VCr5Sn2 (P-4m2)

VCr5Sn2 was modelled from VMo5Ge2 (P-4m2; itself a constructed crystal) by replacing Ge by Sn, then replacing Mo by Cr.

How was it computed?
We optimised the atoms and lattice with plane-wave r2SCAN in VASP, keeping the symmetry. For comparison we relaxed it with PBEsol (VASP) and the machine-learned potential MACE-MPA-0.

Computing times, on virtual CPUs of a shared Intel Xeon server
Method | k-points | One run
r2SCAN (VASP) | 7×7×7 | 2.7 min on 2 CPUs
PBEsol (VASP) | 7×7×7 | 2.1 min on 1 CPU
TM (VASP) | 7×7×7 | 4.8 min on 1 CPU
MACE-MPA-0 | n/a | under 1 s on 1 CPU
One run is the wall time to compute the 8-atom cell from scratch, at fixed geometry with those k-points, plus any analysis of its bands, orbitals and charges, which differs between methods.

The properties listed below are for a state with no moment on Cr. The density of states is a broadened average over interpolated bands, and can be 20% or more from the value at the Fermi level itself.

Where are the atoms?
The crystal is tetragonal (P-4m2). Its primitive cell in extended XYZ format, in Å:
8
Lattice="4.7875 0 0 0 4.7875 0 0 0 4.765" pbc="T T T"
V 0 0 0
Sn 2.394 0 3.523
Sn 0 2.394 1.242
Cr 0 0 2.383
Cr 2.394 1.226 1.15
Cr 1.226 2.394 3.615
Cr 2.394 3.561 1.15
Cr 3.561 2.394 3.615

What does the calculation predict?
Method | Formation energy (eV/atom) | Volume per atom (Å³) | Bulk modulus (GPa) | Density of states at E_F (states/eV per atom)
r2SCAN | 0.373 | 13.65 | n/a | 0.85
PBEsol | 0.137 | 13.45 | n/a | 0.87
MACE-MPA-0 | 0.244 | 14.07 | 147 | n/a

It has no band gap in r2SCAN, and the states at the Fermi level are mainly Cr d.

What is known of its stability?
At 0 K, MACE-MPA-0 finds it unstable, with imaginary vibration in a supercell of 64 atoms (down to 52i cm⁻¹). In r2SCAN it is unstable against its elements.